Relaxed structures: amorphous Al37Si34Zr15B14 oxynitride with 33% N

A learned potential made each cell by melting and quenching, and DFT then relaxed it at 0 K.

A cell of the glass, with its volume free (Al15B5N20O40Si14Zr6), relaxed in r2SCAN+rVV10:
100
Lattice="10.7113 0 0 0 10.7113 0 0 0 10.7113" pbc="T T T"
Si 7.814 3.314 0.048
O 9.704 6.771 0.022
O 2.157 2.148 0.137
Si 3.183 3.348 0.138
O 1.862 7.099 0.073
O 7.082 7.438 0.107
N 4.225 0.011 0.179
B 10.618 9.86 0.345
O 9.338 2.923 0.508
Al 0.569 6.015 0.515
B 4.377 9.303 0.5
N 5.102 6.082 0.806
Al 5.411 1.347 0.903
N 4.625 3.084 0.897
Al 8.602 7.811 0.902
N 9.43 9.524 0.866
N 7.115 4.131 1.441
Si 5.439 4.467 1.448
N 4.543 8.721 1.763
Si 10.055 2.597 1.927
O 0.808 3.246 1.959
O 10.267 1.01 2.124
Si 4.95 7.157 2.204
N 0.621 5.864 2.414
Si 9.529 10.322 2.485
O 5.546 0.605 2.56
O 8.943 7.448 2.602
O 2.783 4.338 2.844
Si 7.596 3.722 3.022
Si 1.184 4.359 3.08
O 5.111 4.583 3.098
O 6.324 6.974 3.111
Al 4.478 9.989 3.063
N 9.229 3.388 3.173
O 8.139 10.579 3.207
O 3.85 6.533 3.297
O 10.609 9.397 3.274
B 3.739 5.03 3.526
Zr 0.241 7.463 3.621
O 2.923 10.413 3.716
O 6.813 2.572 3.775
Al 6.81 0.837 3.858
Al 7.972 6.897 3.921
O 7.599 5.052 4.121
O 5.25 9.076 4.329
N 0.758 3.842 4.706
Zr 5.634 5.846 4.874
O 3.747 4.9 5.011
Zr 9.412 4.197 5.099
N 9.62 6.648 5.073
Si 2.421 10.423 5.227
O 1.437 6.586 5.358
O 6.488 0.469 5.497
O 7.208 7.377 5.48
O 1.391 9.236 5.66
N 1.886 1.193 5.844
Si 4.823 8.772 5.81
Si 0.863 2.591 5.874
N 9.861 2.018 6.052
Al 2.977 6.093 6.103
N 4.468 7.164 6.195
O 3.756 9.977 6.254
Si 0.112 6.457 6.352
O 8.071 3.551 6.632
Al 8.712 7.862 6.553
O 8.619 9.655 6.659
O 6.128 5.287 6.814
B 8.693 2.347 6.876
Al 7.001 10.451 6.924
Al 9.634 0.363 7.036
O 10.301 5.063 7.057
O 5.9 8.914 7.111
Al 1.109 8.912 7.405
Al 6.141 6.994 7.469
N 10.472 7.672 7.454
Si 1.734 1.212 7.595
N 1.273 2.846 7.579
O 2.323 5.717 7.681
N 8.229 1.336 7.812
Al 6.825 4.079 7.849
O 0.473 10.663 7.777
O 7.901 7.033 7.917
O 5.89 2.683 8.169
O 2.606 8.439 8.229
O 6.132 0.099 8.507
Zr 4.202 9.895 8.545
N 2.854 0.617 8.635
Al 1.576 4.332 8.602
Si 6.805 1.551 8.873
Zr 9.293 5.818 8.946
O 5.525 6.555 9.137
N 7.88 4.368 9.378
Zr 3.214 6.695 9.494
O 0.315 4.977 9.718
N 2.936 4.594 9.854
O 4.316 8.495 10.077
Al 2.5 0.536 10.433
N 6.939 1.816 10.541
B 5.993 6.714 10.457
O 1.064 10.21 10.694

A cell of the glass, with its volume free (Al15B6N19O41Si13Zr6), relaxed in r2SCAN+rVV10:
100
Lattice="10.6929 0 0 0 10.6929 0 0 0 10.6929" pbc="T T T"
Si 5.435 4.298 0.007
O 6.174 0.25 0.134
Al 9.483 0.311 0.145
O 0.118 7.131 0.209
N 8.491 1.974 0.361
B 3.093 5.516 0.741
B 3.636 7.976 0.875
N 6.822 8.484 0.989
N 10.611 3.188 1.246
O 2.355 4.437 1.254
N 2.865 6.864 1.333
N 3.95 9.446 1.346
O 5.884 3.772 1.439
Al 6.801 6.668 1.379
Al 5.825 9.908 1.518
Al 1.066 7.005 1.62
O 9.56 9.961 1.584
Si 9.055 2.752 1.819
O 8.528 6.779 1.906
Si 1.057 4.052 2.137
Al 8.199 8.945 2.179
O 1.366 10.636 2.252
O 8.532 4.208 2.513
N 0.336 5.556 2.557
Si 9.313 5.642 2.768
Al 2.963 10.008 2.765
O 7.005 10.458 2.769
O 6.023 6.064 2.89
O 9.006 1.627 2.992
O 0.683 8.099 2.951
Al 10.603 9.737 3.042
Al 5.982 3.941 3.179
Al 1.423 1.306 3.424
O 1.442 3.063 3.419
Si 7.571 1.088 3.649
O 6.576 2.314 3.557
O 4.295 4.03 3.644
O 3.191 0.906 3.672
O 9.014 8.921 3.813
O 3.378 8.796 3.94
O 9.409 6.3 4.279
Al 0.563 6.807 4.285
O 0.3 0.271 4.414
Al 5.655 6.195 4.675
O 6.712 4.743 4.916
Zr 3.011 4.22 5.025
O 7.982 0.59 5.141
O 1.174 5.362 5.119
O 5.228 0.395 5.337
Si 3.709 0.886 5.301
Zr 8.527 7.782 5.476
Si 2.924 8.878 5.494
N 6.532 7.602 5.574
N 1.197 8.326 5.573
N 4.151 5.779 5.728
Al 0.855 10.211 5.91
N 3.466 2.377 6.019
N 2.649 10.472 5.986
O 8.984 3.982 6.086
Si 7.377 4.175 6.31
Zr 6.702 0.863 6.607
B 3.479 6.655 6.603
N 3.928 8.081 6.61
O 6.649 2.817 6.723
O 10.117 6.551 6.686
Zr 0.025 4.607 6.781
Si 5.606 8.197 6.895
O 1.86 3.733 6.972
O 8.801 8.946 7.048
B 2.581 2.575 7.098
Al 0.96 7.374 7.091
O 2.357 6.409 7.4
O 6.094 9.669 7.445
O 7.203 5.284 7.537
N 0.11 10.58 7.541
O 10.46 2.651 7.992
N 2.243 1.68 8.226
Si 9.786 9.423 8.243
Si 0.565 1.261 8.373
O 5.926 7.459 8.36
O 7.164 0.842 8.649
O 0.154 8.07 8.557
B 3.022 0.772 8.904
O 0.088 5.251 8.979
Si 7.615 5.531 9.104
O 8.659 6.793 9.257
Zr 6.9 9.533 9.429
O 8.385 4.174 9.527
Si 10.266 6.743 9.484
Al 4.924 6.672 9.611
N 8.917 9.743 9.623
O 5.735 3.067 9.7
N 3.545 10.613 9.681
Zr 10.048 3.289 9.922
O 0.135 1.147 9.956
Al 6.835 1.791 10.121
N 4.109 8.156 10.207
N 4.025 5.242 10.398
N 6.465 5.761 10.366
B 3.867 9.54 10.482

A cell of the glass, with its volume free (Al14B6N20O40Si14Zr6), relaxed in r2SCAN+rVV10:
100
Lattice="10.7162 0 0 0 10.7162 0 0 0 10.7162" pbc="T T T"
O 0.202 9.046 0.064
O 3.102 4.408 0.44
O 0.968 2.726 0.642
Si 7.491 2.666 0.707
N 8.842 3.73 0.785
N 8.095 9.264 0.952
Si 8.719 5.404 1.059
O 7.122 5.73 1.334
Zr 2.594 1.58 1.433
Zr 6.1 9.215 1.357
Si 0.649 9.571 1.63
O 5.434 0.607 1.79
N 8.012 1.411 1.805
N 10.21 0.079 1.936
Zr 10.135 2.214 1.911
O 6.38 3.29 1.915
Si 3.266 4.646 2.025
N 2.176 10.298 1.975
Si 8.573 10.489 2.026
O 4.715 5.371 2.26
Si 6.224 4.89 2.385
O 1.965 5.495 2.51
O 9.562 5.848 2.469
N 3.462 3.088 2.684
N 6.029 8.006 2.944
N 0.85 8.337 2.889
Al 6.513 1.691 2.964
O 1.162 1.866 2.988
Al 0.622 6.492 3.004
O 7.831 10.085 3.469
Si 2.059 9.52 3.558
O 9.87 2.874 3.846
O 7.002 4.909 3.828
B 3.921 2.617 3.903
O 3.546 8.945 3.878
Si 4.815 8.006 4.069
O 5.275 2.362 4.158
Al 8.853 5.483 4.246
Al 7.301 8.553 4.162
O 4.264 6.556 4.426
O 7.511 2.048 4.596
O 0.074 5.605 4.59
Zr 1.017 1.707 4.881
N 8.327 7.219 4.941
O 3.181 2.225 5.001
N 1.676 10.482 4.95
Si 8.994 2.481 5.161
O 2.28 5.166 5.295
O 5.789 8.599 5.329
B 0.969 4.852 5.351
Zr 6.389 3.572 5.636
N 8.593 4.171 5.681
Si 3.678 5.823 5.706
N 9.882 1.31 5.996
O 0.663 3.72 6.094
O 4.805 4.736 6.1
B 7.942 6.922 6.184
Al 4.082 1.441 6.36
O 4.036 10.368 6.592
O 3.315 7.012 6.75
Al 2.175 10.425 6.752
Al 5.429 9.315 6.907
O 5.533 2.148 6.989
O 2.59 1.512 7.327
Si 8.457 4.797 7.298
N 7.617 6.321 7.336
O 6.966 9.996 7.255
Si 10.158 0.656 7.614
O 7.307 3.68 7.666
N 0.72 10.225 7.799
Al 0.285 3.518 7.859
N 9.864 4.921 8.202
B 7.894 9.775 8.199
Si 3.582 7.329 8.323
N 5.075 8.193 8.341
O 10.401 2.023 8.438
O 8.921 10.641 8.409
Al 6.023 2.992 8.635
O 4.266 3.531 8.702
O 10.385 7.631 8.813
Al 2.896 2.347 8.878
O 1.702 3.649 8.873
O 2.459 8.268 8.936
O 3.599 5.859 9.009
O 7.899 8.648 9.03
Al 0.866 8.909 9.027
B 4.474 4.836 9.123
O 5.818 5.005 9.396
Si 10.158 6.115 9.379
Zr 6.802 6.791 9.503
B 5.24 8.784 9.676
O 5.367 10.103 10.03
N 6.527 2.153 10.148
N 3.446 1.434 10.314
O 0.544 5.625 10.449
N 8.828 6.518 10.44
Al 9.144 8.473 10.371
Al 1.51 4.211 10.528
Al 5.175 1.016 10.69
N 5.536 7.8 10.68

A cell of the glass, with its volume free (Al15B5N20O40Si14Zr6), relaxed in r2SCAN+rVV10:
100
Lattice="10.4735 0 0 0 10.4735 0 0 0 10.4735" pbc="T T T"
Zr 0.691 8.552 0.241
Al 5.891 5.867 0.367
O 5.525 9.464 0.549
O 10.145 6.633 0.72
Zr 5.059 2.603 0.817
Al 0.527 5.085 0.806
O 9.608 3.729 0.854
O 7.564 5.702 1.014
N 4.355 6.739 1.174
O 9.389 8.903 1.317
O 2.621 0.833 1.429
Si 8.992 0.051 1.486
O 6.907 2.789 1.631
Al 8.053 4.123 1.615
Al 8.701 7.115 1.699
N 2.499 8.814 1.713
Si 6.311 9.306 1.968
O 4.057 3.838 2.143
O 7.123 7.898 2.146
B 2.477 10.163 2.216
N 7.468 0.054 2.312
Al 3.426 5.478 2.338
N 1.504 5.365 2.419
Si 3.875 7.957 2.364
O 10.179 0.606 2.457
O 5.07 1.667 3.108
N 5.023 9.076 3.095
O 8.227 3.777 3.331
O 5.975 5.829 3.448
Al 6.841 2.501 3.462
N 9.163 6.572 3.483
B 1.56 4.531 3.624
O 3.594 6.846 3.575
O 2.294 10.471 3.569
B 7.715 0.05 3.797
Al 4.124 3.093 3.806
Al 0.519 6.463 3.814
Al 0.61 0.55 3.945
O 2.764 4.202 4.162
Zr 7.186 7.36 4.343
B 6.335 4.948 4.386
Al 8.995 4.881 4.436
N 7.643 1.263 4.509
N 0.391 4.549 4.464
N 7.933 9.302 4.516
Zr 4.457 0.061 4.555
N 5.753 3.647 4.695
O 0.407 1.914 4.947
O 3.376 1.911 5.049
N 1.529 7.253 5.117
O 0.063 9.751 5.075
O 7.449 5.405 5.183
Si 0.322 3.332 5.659
Zr 3.636 6.973 5.748
O 3.688 9.144 5.822
Si 8.973 9.538 5.834
Si 0.721 8.406 5.983
O 5.698 0.425 6.061
O 4.51 5.253 6.083
Si 7.208 1.073 6.164
O 9.325 3.828 6.222
O 5.985 7.403 6.153
N 9.538 8.055 6.428
Si 2.955 2.43 6.52
Si 5.492 3.946 6.475
O 1.584 3.279 6.731
O 6.942 2.522 6.864
N 8.482 0.22 6.982
O 1.482 9.093 7.223
N 4.309 3.067 7.335
Al 3.079 9.716 7.415
O 3.025 1.056 7.527
Al 8.096 3.686 7.522
O 6.596 4.739 7.473
Al 6.483 6.55 7.66
O 3.121 6.702 7.823
O 0.181 6.302 7.992
Si 9.478 7.386 7.993
O 8.092 6.673 8.245
Si 4.192 1.952 8.602
Al 1.707 5.97 8.662
N 4.262 9.349 8.729
Al 8.619 10.194 8.839
O 8.885 3.12 8.926
O 9.701 8.693 9.038
O 7.038 9.532 8.992
O 5.652 6.693 9.246
N 5.425 1.288 9.496
Si 5.617 10.077 9.46
Zr 3.879 7.615 9.646
N 3.104 2.4 9.843
O 1.576 10.155 9.824
B 1.854 3.266 9.861
N 1.672 4.64 9.884
O 1.882 7.26 9.896
N 0.827 2.273 10.126
Si 9.62 2.428 10.173
N 9.013 0.815 10.407
Si 2.004 1.105 10.405
O 5.461 4.227 10.395

A cell of the glass, with its volume free (Al16B6N20O41Si13Zr6), relaxed in r2SCAN+rVV10:
102
Lattice="10.4328 0 0 0 10.4328 0 0 0 10.4328" pbc="T T T"
Si 9.396 1.114 0.114
O 0.48 4.651 0.214
O 5.141 10.373 0.233
O 8.71 8.071 0.686
O 10.313 0.01 0.841
Al 6.692 0.314 1.015
N 9.145 2.611 0.999
Si 2.649 1.077 1.24
O 6.202 6.94 1.235
O 6.355 2.219 1.405
Al 0.295 3.334 1.395
O 2.295 6.182 1.413
Zr 4.522 8.579 1.501
O 1.461 2.116 1.634
Al 9.863 9.006 1.635
N 2.728 9.828 1.639
O 4.609 4.735 1.749
Si 7.881 2.478 2.081
O 6.326 9.288 2.07
Al 7.511 7.698 2.181
O 7.922 0.823 2.361
Si 3.48 5.716 2.405
O 3.73 1.719 2.468
O 0.85 8.371 2.488
O 8.809 6.415 2.661
B 1.853 9.399 2.749
Zr 5.184 3.193 2.762
O 0.15 4.167 3.028
N 4.134 7.11 3.078
N 8.732 8.88 3.21
N 7.573 3.567 3.365
O 2.799 4.557 3.401
Al 8.887 4.883 3.464
Si 8.438 0.035 3.706
O 9.808 0.755 4.039
Al 2.885 1.098 3.993
N 1.921 10.021 4.001
Si 1.445 3.988 4.098
B 4.971 6.738 4.208
Zr 10.087 7.518 4.17
O 6.344 6.86 4.277
O 1.634 2.39 4.433
O 7.234 0.5 4.677
O 5.33 3.452 4.758
O 1.52 7.523 5.024
O 4.217 1.088 5.093
N 9.144 5.771 5.13
Al 0.115 1.647 5.271
O 4.264 6.115 5.261
Al 7.113 3.489 5.391
N 1.202 4.818 5.512
Al 1.425 9.387 5.648
N 9.333 3.029 5.712
Al 2.45 6.211 5.691
Al 7.485 6.518 5.68
O 10.101 8.813 5.895
Al 4.602 2.55 6.175
Si 10.02 4.598 6.151
Si 7.033 0.506 6.297
O 0.983 0.672 6.488
O 2.943 9.141 6.53
N 6.81 5.067 6.598
N 7.615 8.076 6.614
Al 4.157 10.412 6.638
N 6.465 2.125 6.711
N 5.852 9.831 6.664
B 6.231 8.497 6.899
Al 4.975 5.756 6.999
N 8.526 0.337 7.084
Si 8.936 9.099 7.071
O 4.22 4.014 7.211
O 5.209 7.579 7.236
O 3.559 1.562 7.269
N 2.933 6.126 7.466
Zr 8.951 2.45 7.798
N 9.78 4.446 7.803
O 1.82 3.278 8.034
Si 2.876 4.51 8.091
B 6.36 2.313 8.228
Zr 1.908 1.309 8.343
Zr 3.233 8.062 8.328
Si 7.183 4.957 8.361
N 9.53 8.442 8.574
O 4.096 10.004 8.584
O 1.47 9.089 8.732
N 7.275 3.289 8.756
O 5.665 5.553 8.819
O 5.581 1.487 8.97
B 0.474 8.156 8.962
O 10.253 1.59 9.188
Al 9.91 5.441 9.277
B 4.897 0.353 9.38
N 8.176 6.006 9.361
O 6.78 8.263 9.36
N 0.806 6.832 9.502
Si 8.283 7.733 9.541
O 2.917 4.864 9.705
Al 5.839 6.882 9.971
O 2.889 1.373 10.111
O 4.177 7.614 10.114
O 7.942 0.501 10.212
Si 1.741 5.741 10.407

A cell of the glass, with its volume free (Al14B6N20O40Si14Zr6), relaxed in r2SCAN+rVV10:
100
Lattice="10.6133 0 0 0 10.6133 0 0 0 10.6133" pbc="T T T"
Al 8.325 8.641 0.224
N 2.764 4.363 0.266
O 7.128 7.188 0.315
N 2.177 7.271 0.27
N 10.035 8.414 0.805
Si 0.515 7.188 0.871
O 2.458 1.776 0.965
Zr 9.328 3.882 0.952
Al 3.59 8.249 1.075
N 2.852 9.912 1.089
O 7.777 2.739 1.152
Al 6.095 2.293 1.415
Al 4.404 4.709 1.363
O 8.058 9.841 1.572
O 8.55 5.494 1.692
Si 1.931 0.424 1.802
N 5.29 0.636 1.866
Si 7.248 6.459 1.853
O 5.888 5.585 2.067
O 0.313 0.35 2.162
Al 9.762 9.543 2.196
O 3.472 6.029 2.311
O 10.54 3.198 2.507
N 4.873 3.26 2.504
O 0.857 6.912 2.456
O 4.66 8.457 2.456
Zr 6.427 9.576 2.774
Al 4.145 1.588 3.13
N 7.049 7.573 3.09
O 2.311 1.149 3.267
Si 2.146 6.339 3.269
Al 0.379 1.694 3.484
Zr 5.103 6.78 3.657
O 9.633 9.203 3.904
Al 0.123 4.247 4.02
O 1.62 5.038 3.975
Si 5.32 3.6 4.196
O 2.824 7.5 4.207
O 9.456 1.112 4.295
O 6.951 3.754 4.419
O 7.194 10.324 4.434
O 9.289 5.042 4.481
O 4.76 5.037 4.663
N 4.7 2.141 4.812
Si 8.768 10.264 4.766
O 0.522 2.769 4.939
O 4.179 10.46 5.196
Si 8.009 4.591 5.346
O 5.215 7.589 5.56
B 4.106 1.188 5.662
Zr 3.153 8.857 5.721
O 7.278 5.9 6.038
N 1.611 10.221 6.06
Zr 9.797 1.95 6.253
O 2.647 5.458 6.33
O 8.59 3.515 6.442
N 9.167 10.269 6.415
O 1.13 7.682 6.612
Si 6.058 6.763 6.708
Al 0.2 9.262 6.668
B 1.9 0.8 6.796
N 3.227 1.409 6.835
Si 1.404 6.159 7.156
N 0.812 1.522 7.502
O 0.06 5.381 7.516
Si 3.701 5.153 7.582
O 3.857 8.556 7.642
N 6.509 8.016 7.844
B 3.371 2.33 7.909
N 5.187 5.895 7.872
N 4.017 3.572 7.989
Al 8.8 10.455 8.243
O 10.418 9.486 8.407
B 7.785 8.099 8.522
N 9.064 1.733 8.608
O 6.915 3.01 8.574
N 2.453 6.095 8.603
O 8.614 6.998 8.615
Si 5.208 8.936 8.579
B 8.213 2.943 8.817
Al 9.657 5.636 8.926
O 5.185 10.499 8.941
Si 0.129 1.69 9.017
Al 2.895 7.894 9.145
O 2.88 1.892 9.217
Al 5.431 3.605 9.213
O 2.017 9.387 9.156
N 7.894 9.327 9.26
B 0.803 9.889 9.271
O 8.859 4.089 9.418
Al 5.741 6.569 9.656
O 0.49 0.416 10.002
O 0.599 2.927 10.033
N 4.61 8.054 10.004
Si 1.918 5.677 10.223
Si 2.217 2.874 10.42
O 5.351 4.996 10.358
O 5.158 2.382 10.494
N 0.175 5.75 10.476
Zr 4.198 0.521 10.584
